Computed properties of Cd6PtAg (Amm2)

This crystal was built from Ca6PtAg (Amm2; itself a constructed crystal) by replacing Ca by Cd.

The DFT code relaxed the cell in r2SCAN, with the DFT code's soft PAW datasets, plane waves to 500 eV, Gaussian smearing of 0.1 eV. A copy was also relaxed with PBEsol, the machine-learned potential PET-OMat-S and r2SCAN+D3(BJ).

Computing times, on virtual CPUs of a shared AMD EPYC server
Method | k-points | One run
r2SCAN | 5×11×11 | 2.8 min on 2 CPUs
PBEsol | 5×11×11 | 63 s on 1 CPU
r2SCAN+D3(BJ) | 5×11×11 | 1.7 min on 2 CPUs
PET-OMat-S | n/a | under 1 s on 1 CPU
One run is the wall time to compute the 8-atom cell from scratch, at fixed geometry with those k-points, plus any analysis of its bands, orbitals and charges, which differs between methods.

The cell's proportions changed by 79% as it relaxed. To within 0.02 Å, the relaxed crystal has the higher symmetry P-6m2. In a test of crystals so near a higher symmetry, about one in twenty had stopped over 1 meV per atom short of its minimum. The density of states is a broadened average over interpolated bands, and can be 20% or more from the value at the Fermi level itself.

data_Cd6PtAg
_symmetry_space_group_name_H-M 'Amm2'
_symmetry_Int_Tables_number 38
_cell_length_a 8.555
_cell_length_b 4.708
_cell_length_c 8.154
_cell_angle_alpha 90
_cell_angle_beta 90
_cell_angle_gamma 90
loop_
_atom_site_label
_atom_site_fract_x
_atom_site_fract_y
_atom_site_fract_z
Cd1 0 0 0.0817
Cd2 0.5 0 0.0816
Cd3 0.1682 0 0.7483
Cd4 0.3238 0 0.415
Ag1 0.5 0 0.7483
Pt1 0 0 0.415

Property | r2SCAN | PBEsol | PET-OMat-S | r2SCAN+D3(BJ)
Formation energy (eV/atom) | −0.157 | −0.124 | −0.134 | −0.150
Volume per atom (Å³) | 20.53 | 19.95 | 21.37 | 20.10
Bulk modulus (GPa) | n/a | 88 | 70 | n/a
Density of states at E_F (states/eV per atom) | 0.30 | 0.31 | n/a | 0.30
Highest phonon at Γ (cm⁻¹) | 163 | 170 | 154 | n/a

It has no band gap in r2SCAN.

At 0 K, r2SCAN finds no imaginary vibration at the zone centre.